Relaxed structures from a DFT study of an ordered monolayer of the carboxylic acid C5H10O2 (R-COOH → RCOO* + ½ H2, R = butyl) on bare TiN(100)

They can include metastable forms, forms that only their symmetry keeps from distorting, and reference structures, such as a clean host or a free molecule. Many lattices were held, and may come from another functional. Learned potentials proposed many of the starting structures, and made any amorphous part.

A slab (10 C, 18 H, 20 N, 4 O and 20 Ti atoms), relaxed in rev-vdW-DF2 with the first 20 atoms held:
72
Lattice="0 10.77 0 -4.1423 -0.8285 0 0 0 36" pbc="T T F"
Ti -2.071 -0.414 1
N 0 0 1
N -2.485 1.657 1
Ti -0.414 2.071 1
Ti -2.9 3.728 1
N -0.828 4.142 1
N -3.314 5.799 1
Ti -1.243 6.213 1
Ti -3.728 7.87 1
N -1.657 8.285 1
N -2.071 -0.414 3.112
Ti 0 0 3.112
Ti -2.485 1.657 3.112
N -0.414 2.071 3.112
N -2.9 3.728 3.112
Ti -0.828 4.142 3.112
Ti -3.314 5.799 3.112
N -1.243 6.214 3.112
N -3.728 7.87 3.112
Ti -1.657 8.285 3.112
N -4.137 -0.827 5.239
Ti -2.065 -0.413 5.237
Ti -0.413 2.089 5.223
Ti -2.909 3.729 5.233
Ti -1.25 6.21 5.233
Ti -3.72 7.855 5.224
N -2.483 1.66 5.258
N -0.836 4.145 5.258
N -3.32 5.795 5.26
N -1.653 8.284 5.256
Ti -4.13 -0.826 7.231
N -0.388 2.057 7.305
N -2.933 3.734 7.311
N -1.27 6.197 7.312
N -3.711 7.894 7.305
N -2.059 -0.411 7.368
Ti -2.475 1.66 7.374
Ti -0.847 4.136 7.37
Ti -3.336 5.8 7.374
Ti -1.647 8.286 7.37
O -2.231 1.912 9.423
O -1.034 3.84 9.401
O -3.618 6.007 9.412
O -1.328 8.149 9.415
C -1.58 2.854 9.997
C -0.363 7.54 9.998
H -3.255 8.735 11.268
C -1.394 2.751 11.495
C -0.243 7.726 11.492
H -0.543 2.055 11.637
H -0.845 9.808 11.554
H -0.242 4.562 11.712
H -2.277 2.244 11.921
H -3.567 6.256 11.856
C -4.118 8.367 11.856
H -1.962 4.762 12.029
H -1.181 7.388 11.967
C -1.109 4.078 12.194
H -2.798 -0.32 13.16
C -3.837 8.54 13.35
H -0.38 0.654 13.572
H -2.947 7.94 13.621
C -0.858 3.91 13.694
C -3.614 9.998 13.749
H -4.125 2.421 13.844
H -0.534 8.946 13.934
H -3.9 4.943 13.989
H -1.715 3.384 14.155
H -1.501 5.902 14.31
C -0.625 5.239 14.411
H -3.354 10.094 14.815
H -0.439 5.093 15.487

A slab (10 C, 18 H, 20 N, 4 O and 20 Ti atoms), relaxed in rev-vdW-DF2 with the first 20 atoms held:
72
Lattice="5.7992 3.3138 0 -3.3138 5.7992 0 0 0 36" pbc="T T F"
N 0 0 1
Ti -0.414 2.071 1
N 1.657 2.485 1
Ti 3.728 2.9 1
N -0.828 4.142 1
Ti 1.243 4.556 1
N 3.314 4.971 1
Ti -1.243 6.213 1
N 0.828 6.628 1
Ti 2.9 7.042 1
Ti 0 0 3.112
N -0.414 2.071 3.112
Ti 1.657 2.485 3.112
N 3.728 2.9 3.112
Ti -0.828 4.142 3.112
N 1.243 4.557 3.112
Ti 3.314 4.971 3.112
N -1.243 6.213 3.112
Ti 0.828 6.628 3.112
N 2.9 7.042 3.112
Ti -0.407 2.097 5.226
Ti 3.702 2.908 5.227
N 5.798 3.313 5.239
Ti 1.244 4.558 5.243
Ti -1.217 6.205 5.228
Ti 2.891 7.016 5.228
N 1.655 2.482 5.259
N -0.832 4.144 5.26
N 3.317 4.97 5.264
N 0.829 6.631 5.264
Ti 2.484 9.11 7.214
N -0.39 2.055 7.305
N 3.741 2.924 7.305
N -1.259 6.187 7.317
N 2.875 7.056 7.317
Ti 1.668 2.48 7.376
Ti -0.833 4.132 7.379
N 1.244 4.56 7.38
Ti 3.314 4.989 7.388
Ti 0.811 6.627 7.386
O 1.928 2.271 9.412
O -1.015 3.835 9.416
O 3.632 5.195 9.435
O 0.578 6.932 9.435
C 2.955 1.786 10.004
C -1.469 2.795 9.999
H -0.493 1.67 11.477
C 3.043 2.034 11.493
C -1.114 2.587 11.455
H 0.49 4.023 11.472
H 1.791 8.484 11.451
H 2.535 2.993 11.682
H 3.759 5.646 12.002
H 1.574 6.829 12.021
H -0.882 7.052 11.99
C -0.363 3.738 12.114
C 1.141 7.842 12.075
H -1.019 4.627 12.158
H 0.781 2.492 13.456
C 4.453 2.554 13.518
C 0.123 3.378 13.518
H 4.021 3.571 13.539
H 1.738 4.838 13.596
H -2.586 5.704 13.581
H -0.736 3.071 14.144
H 0.461 7.726 14.126
C 0.868 4.525 14.197
H 2.964 7.364 14.185
C 2.525 8.375 14.155
H 0.213 5.404 14.315
H 1.236 4.243 15.196
H 2.494 8.758 15.187

A slab (10 C, 18 H, 20 N, 4 O and 20 Ti atoms), relaxed in rev-vdW-DF2 with the first 20 atoms held:
72
Lattice="0 10.77 0 -4.1423 -0.8285 0 0 0 36" pbc="T T F"
Ti -2.071 -0.414 1
N 0 0 1
N -2.485 1.657 1
Ti -0.414 2.071 1
Ti -2.9 3.728 1
N -0.828 4.142 1
N -3.314 5.799 1
Ti -1.243 6.213 1
Ti -3.728 7.87 1
N -1.657 8.285 1
N -2.071 -0.414 3.112
Ti 0 0 3.112
Ti -2.485 1.657 3.112
N -0.414 2.071 3.112
N -2.9 3.728 3.112
Ti -0.828 4.142 3.112
Ti -3.314 5.799 3.112
N -1.243 6.214 3.112
N -3.728 7.87 3.112
Ti -1.657 8.285 3.112
Ti -2.073 -0.412 5.234
Ti -0.414 2.069 5.234
Ti -2.902 3.711 5.224
N -3.314 5.799 5.239
Ti -1.243 6.212 5.237
Ti -3.725 7.888 5.223
N -0.001 0.004 5.26
N -2.485 1.653 5.26
N -0.833 4.139 5.257
N -1.653 8.287 5.258
Ti -3.314 5.799 7.23
N -2.088 -0.407 7.315
N -0.4 2.063 7.316
N -2.93 3.743 7.303
N -3.699 7.856 7.302
Ti -2.485 1.662 7.375
Ti -0.841 4.141 7.372
N -1.244 6.213 7.369
Ti -1.645 8.286 7.374
Ti -0.002 10.766 7.372
O -2.319 1.976 9.41
O -1.101 3.894 9.421
O -1.368 8.522 9.427
O -0.165 10.445 9.398
C -1.763 2.962 10
C -0.678 9.441 9.993
H -3.642 4.391 11.376
C -1.931 3.066 11.498
H -3.586 7.873 11.516
C -0.385 9.287 11.47
H -2.095 5.226 11.596
H -3.64 -0.356 11.66
H -2.479 2.175 11.843
C -2.677 4.342 11.914
H -1.167 8.656 11.922
H -0.928 3.052 11.962
H -1.178 0.383 12.192
C -0.216 10.61 12.214
C -2.922 4.378 13.424
H -0.508 6.535 13.364
H -3.107 6.54 13.644
H -3.487 3.475 13.721
H -2.93 9.079 13.678
C -3.902 9.609 13.662
H -3.049 0.834 13.885
C -3.677 5.626 13.876
H -1.952 4.316 13.953
H -0.469 9.784 14.204
C -3.769 0.174 14.396
H -0.593 1.533 14.432
H -3.867 5.618 14.961
H -3.421 0.039 15.431

A slab (5 C, 9 H, 12 N, 2 O and 12 Ti atoms), relaxed in rev-vdW-DF2 with the first 12 atoms held:
40
Lattice="-3.3138 5.7992 0 -4.1423 -0.8285 0 0 0 36" pbc="T T F"
Ti -2.071 -0.414 1
N 0 0 1
Ti -4.557 1.243 1
N -2.485 1.657 1
N -4.971 3.314 1
Ti -2.9 3.728 1
N -2.071 -0.414 3.112
Ti 0 0 3.112
N -4.557 1.243 3.112
Ti -2.485 1.657 3.112
Ti -4.971 3.314 3.112
N -2.9 3.728 3.112
Ti -2.072 -0.412 5.248
N 0 0 5.247
Ti -4.556 1.263 5.231
Ti -2.901 3.706 5.231
N -2.481 1.652 5.262
N -4.976 3.318 5.259
Ti -4.143 -0.827 7.243
N -4.533 1.229 7.32
N -2.926 3.739 7.315
N -2.071 -0.413 7.386
Ti -2.475 1.657 7.382
Ti -4.979 3.308 7.374
O -2.301 1.965 9.436
O -5.244 3.064 9.416
C -1.794 2.991 10.005
H -3.796 4.469 11.069
H -6.421 4.532 11.286
C -2.078 3.212 11.473
C -2.872 4.513 11.676
H -2.636 2.347 11.863
H -5.259 2.449 12.014
H -1.629 0.236 12.735
H -4.257 0.294 13.005
C -3.227 4.757 13.142
C -0.704 0.251 13.334
H -3.812 3.899 13.526
H -6.443 3.96 13.746
H -0.984 0.411 14.387

A slab (5 C, 9 H, 12 N, 2 O and 12 Ti atoms), relaxed in rev-vdW-DF2 with the first 12 atoms held:
40
Lattice="-3.3138 5.7992 0 -4.1423 -0.8285 0 0 0 36" pbc="T T F"
Ti -2.071 -0.414 1
N 0 0 1
Ti -4.557 1.243 1
N -2.485 1.657 1
N -4.971 3.314 1
Ti -2.9 3.728 1
N -2.071 -0.414 3.112
Ti 0 0 3.112
N -4.557 1.243 3.112
Ti -2.485 1.657 3.112
Ti -4.971 3.314 3.112
N -2.9 3.728 3.112
Ti -2.079 -0.396 5.231
Ti -4.548 1.224 5.232
N -4.972 3.313 5.247
Ti -2.902 3.728 5.247
N -2.483 1.662 5.261
N -3.316 5.793 5.261
Ti -4.973 3.315 7.242
N -4.539 1.262 7.317
N -5.403 5.364 7.32
Ti -2.477 1.653 7.382
N -2.902 3.728 7.383
Ti -3.325 5.795 7.378
O -0.291 0.208 9.42
O -2.13 1.536 9.435
C -1.13 0.974 10.003
H -4.588 1.508 11.419
C -0.886 1.32 11.457
H -3.187 -0.6 11.595
H -4.184 4.318 11.6
H -1.86 1.429 11.96
C -4.092 -0.452 12.205
C -3.877 4.817 12.539
H -6.155 2.875 12.738
H -3.774 0.039 13.144
H -4.795 4.97 13.13
C -2.926 3.908 13.316
H -3.399 2.941 13.556
H -2.621 4.375 14.268

A slab (5 C, 9 H, 12 N, 2 O and 12 Ti atoms), relaxed in rev-vdW-DF2 with the first 12 atoms held:
40
Lattice="-3.3138 5.7992 0 -4.1423 -0.8285 0 0 0 36" pbc="T T F"
Ti -2.071 -0.414 1
N 0 0 1
Ti -4.557 1.243 1
N -2.485 1.657 1
N -4.971 3.314 1
Ti -2.9 3.728 1
N -2.071 -0.414 3.112
Ti 0 0 3.112
N -4.557 1.243 3.112
Ti -2.485 1.657 3.112
Ti -4.971 3.314 3.112
N -2.9 3.728 3.112
Ti -2.072 -0.413 5.248
N 0 -0.001 5.247
Ti -4.564 1.26 5.23
Ti -2.892 3.708 5.231
N -2.487 1.651 5.263
N -4.969 3.319 5.258
Ti -0.001 0.002 7.244
N -4.573 1.221 7.321
N -2.881 3.748 7.315
N -2.073 -0.413 7.385
Ti -2.496 1.655 7.385
Ti -4.962 3.309 7.373
O -2.777 1.877 9.44
O -4.626 3.193 9.413
C -3.634 2.64 10.004
H -6.514 3.984 10.996
H -4.113 5.036 11.247
C -3.443 2.987 11.461
C -3.225 4.5 11.628
H -2.583 2.422 11.855
H -4.345 2.679 12.02
H -2.722 0.103 12.598
H -4.452 0.335 12.923
C -2.958 4.894 13.081
C -3.558 -0.231 13.234
H -6.217 3.513 13.454
H -3.808 4.574 13.713
H -3.326 0.049 14.275

A slab (10 C, 18 H, 28 N, 4 O and 28 Ti atoms), relaxed in rev-vdW-DF2 with the first 28 atoms held:
88
Lattice="-5.7992 7.4561 0 -5.7992 -3.3138 0 0 0 36" pbc="T T F"
Ti -6.214 -1.243 1
N -4.142 -0.829 1
Ti -2.071 -0.414 1
N 0 0 1
N -6.628 0.828 1
Ti -4.557 1.243 1
N -2.485 1.657 1
N -9.113 2.485 1
Ti -7.042 2.9 1
N -4.971 3.314 1
Ti -2.9 3.728 1
Ti -9.527 4.556 1
N -7.456 4.971 1
Ti -5.385 5.385 1
N -6.214 -1.243 3.112
Ti -4.142 -0.829 3.112
N -2.071 -0.414 3.112
Ti 0 0 3.112
Ti -6.628 0.828 3.112
N -4.557 1.243 3.112
Ti -2.485 1.657 3.112
Ti -9.113 2.485 3.112
N -7.042 2.9 3.112
Ti -4.971 3.314 3.112
N -2.9 3.728 3.112
N -9.527 4.557 3.112
Ti -7.456 4.971 3.112
N -5.385 5.385 3.112
Ti -6.195 -1.24 5.234
Ti -2.075 -0.414 5.231
Ti -8.68 0.427 5.22
Ti -4.577 1.217 5.236
N -2.489 1.657 5.246
Ti -7.058 2.885 5.217
N -4.97 3.313 5.242
Ti -9.545 4.556 5.23
N -7.453 4.971 5.244
Ti -5.364 5.407 5.229
N -4.138 -0.832 5.27
N -0.007 0.003 5.258
N -6.627 0.825 5.259
N -9.112 2.488 5.255
Ti -2.495 1.643 7.233
Ti -4.969 3.316 7.227
Ti -7.447 4.983 7.23
N -6.241 -1.227 7.319
N -7.021 2.926 7.31
N -2.918 3.706 7.317
N -9.5 4.54 7.311
Ti -4.152 -0.839 7.403
N -2.073 -0.416 7.373
Ti -6.636 0.84 7.378
N -4.558 1.248 7.397
Ti -9.1 2.483 7.37
Ti -11.592 4.137 7.373
N -5.383 5.376 7.384
O -5.663 -3.014 9.394
O -6.945 1.031 9.432
O -8.805 2.334 9.431
O -4.289 -1.216 9.459
C -4.98 -2.134 10.02
C -7.899 1.65 10.02
H -3.661 2.914 10.035
H -5.055 1.062 10.94
H -5.217 5.976 11.026
C -3.812 2.84 11.132
H -3.349 0.711 11.217
H -7.653 5.511 11.155
H -4.656 3.514 11.365
C -5.01 -2.189 11.536
H -1.228 0.383 11.536
C -4.165 1.4 11.488
C -7.998 1.483 11.518
H -7.498 -0.619 11.555
C -8.349 0.02 11.843
H -5.133 -1.155 11.897
H -8.767 2.168 11.902
H -9.803 4.954 11.87
H -7.028 1.741 11.974
H -6.756 4.208 11.978
C -7.002 5.282 12.017
C -5.751 6.157 11.973
C -0.292 0.192 12.086
H -4.348 1.296 12.573
H -5.061 5.875 12.79
H -2.675 3.229 12.936
H -7.587 5.458 12.936
H -0.494 0.449 13.142

A slab (10 C, 18 H, 28 N, 4 O and 28 Ti atoms), relaxed in rev-vdW-DF2 with the first 28 atoms held:
88
Lattice="-5.7992 7.4561 0 -5.7992 -3.3138 0 0 0 36" pbc="T T F"
Ti -6.214 -1.243 1
N -4.142 -0.829 1
Ti -2.071 -0.414 1
N 0 0 1
N -6.628 0.828 1
Ti -4.557 1.243 1
N -2.485 1.657 1
N -9.113 2.485 1
Ti -7.042 2.9 1
N -4.971 3.314 1
Ti -2.9 3.728 1
Ti -9.527 4.556 1
N -7.456 4.971 1
Ti -5.385 5.385 1
N -6.214 -1.243 3.112
Ti -4.142 -0.829 3.112
N -2.071 -0.414 3.112
Ti 0 0 3.112
Ti -6.628 0.828 3.112
N -4.557 1.243 3.112
Ti -2.485 1.657 3.112
Ti -9.113 2.485 3.112
N -7.042 2.9 3.112
Ti -4.971 3.314 3.112
N -2.9 3.728 3.112
N -9.527 4.557 3.112
Ti -7.456 4.971 3.112
N -5.385 5.385 3.112
Ti -6.213 -1.252 5.231
N -4.139 -0.834 5.25
Ti -2.055 -0.431 5.221
Ti -8.675 0.439 5.218
Ti -4.582 1.234 5.228
N -2.492 1.654 5.239
Ti -7.06 2.909 5.227
N -4.969 3.319 5.239
Ti -9.527 4.541 5.245
Ti -5.383 5.403 5.23
N -5.796 -3.312 5.264
N -6.627 0.83 5.257
N -9.115 2.487 5.264
N -7.455 4.97 5.263
Ti -4.157 -0.83 7.245
Ti -2.489 1.651 7.222
Ti -4.969 3.307 7.221
N -2.098 -0.4 7.322
N -7.025 2.92 7.322
N -2.913 3.699 7.303
N -5.359 5.368 7.309
N -6.224 -1.245 7.375
Ti -6.631 0.834 7.373
N -4.555 1.244 7.385
Ti -9.093 2.486 7.385
N -9.524 4.563 7.386
Ti -7.45 4.987 7.385
Ti -5.801 7.446 7.39
O -6.956 0.977 9.42
O -7.185 5.243 9.431
O -5.99 7.171 9.435
O -8.887 2.169 9.452
H -3.809 2.657 9.866
C -7.988 1.456 10.01
C -6.54 6.176 10.02
H -3.001 0.34 10.351
H -4.781 0.416 10.487
C -3.838 0.773 10.927
C -3.769 2.301 10.916
H -7.412 -0.939 11.14
H -4.665 2.727 11.407
C -8.158 1.064 11.463
C -6.408 6.11 11.526
C -2.505 2.849 11.587
H -5.324 6.026 11.738
H -6.844 4.012 11.788
H -0.908 -0.361 11.926
H -9.033 1.585 11.882
H -8.256 5.056 11.897
H -3.766 0.379 11.956
H -7.26 1.392 12.013
C -7.192 4.982 12.187
H -2.511 2.574 12.658
C -7.068 4.995 13.711
H -6.002 4.914 13.995
H -7.504 2.885 14.054
H -8.933 3.939 14.108
H -7.412 5.974 14.095
C -7.866 3.874 14.377
H -7.791 3.917 15.474

A slab (10 C, 18 H, 28 N, 4 O and 28 Ti atoms), relaxed in rev-vdW-DF2 with the first 28 atoms held:
88
Lattice="-5.7992 7.4561 0 -5.7992 -3.3138 0 0 0 36" pbc="T T F"
Ti -6.214 -1.243 1
N -4.142 -0.829 1
Ti -2.071 -0.414 1
N 0 0 1
N -6.628 0.828 1
Ti -4.557 1.243 1
N -2.485 1.657 1
N -9.113 2.485 1
Ti -7.042 2.9 1
N -4.971 3.314 1
Ti -2.9 3.728 1
Ti -9.527 4.556 1
N -7.456 4.971 1
Ti -5.385 5.385 1
N -6.214 -1.243 3.112
Ti -4.142 -0.829 3.112
N -2.071 -0.414 3.112
Ti 0 0 3.112
Ti -6.628 0.828 3.112
N -4.557 1.243 3.112
Ti -2.485 1.657 3.112
Ti -9.113 2.485 3.112
N -7.042 2.9 3.112
Ti -4.971 3.314 3.112
N -2.9 3.728 3.112
N -9.527 4.557 3.112
Ti -7.456 4.971 3.112
N -5.385 5.385 3.112
Ti -6.189 -1.233 5.231
Ti -2.098 -0.436 5.217
Ti -4.556 1.252 5.231
N -2.479 1.661 5.24
Ti -7.041 2.916 5.246
Ti -2.916 3.743 5.222
Ti -9.509 4.549 5.224
Ti -5.386 5.365 5.228
N -5.801 7.451 5.237
N -4.144 -0.829 5.259
N -6.631 0.835 5.25
N -9.114 2.487 5.261
N -4.973 3.312 5.266
N -7.454 4.971 5.266
Ti -5.8 -3.311 7.218
Ti -6.613 0.833 7.247
Ti -2.48 1.661 7.227
N -2.06 -0.385 7.297
N -8.672 0.4 7.321
N -9.544 4.536 7.318
N -5.41 5.401 7.303
N -6.215 -1.245 7.39
Ti -4.147 -0.84 7.373
N -4.548 1.247 7.373
Ti -9.115 2.471 7.378
N -7.046 2.894 7.391
Ti -4.968 3.325 7.391
Ti -7.478 4.968 7.384
O -3.815 -0.961 9.424
O -9.396 2.234 9.412
O -4.797 3.626 9.445
O -7.642 5.373 9.458
C -2.694 -1.277 9.961
C -4.292 4.656 10.008
H -0.9 0.744 10.087
H -2.585 1.332 10.06
H -7.524 0.353 10.6
H -5.845 -0.237 10.705
C -1.804 0.886 10.711
C -2.312 -0.489 11.196
C -6.779 -0.101 11.276
H -10.382 3.688 11.445
C -4.542 4.843 11.49
H -5.623 4.678 11.647
H -3.2 -0.35 11.835
C -1.484 1.876 11.829
H -8.807 3.009 11.835
H -7.328 6.443 11.764
C -9.888 2.885 12.025
H -4.034 4.015 12.021
H -6.582 0.625 12.082
H -2.391 2.032 12.442
H -6.525 -1.878 12.502
H -4.355 -2.201 13.489
C -10.18 3.073 13.513
H -5.469 6.295 13.693
H -8.592 4.516 13.898
C -9.682 4.421 14.035
H -9.707 2.255 14.088
H -9.9 4.554 15.106
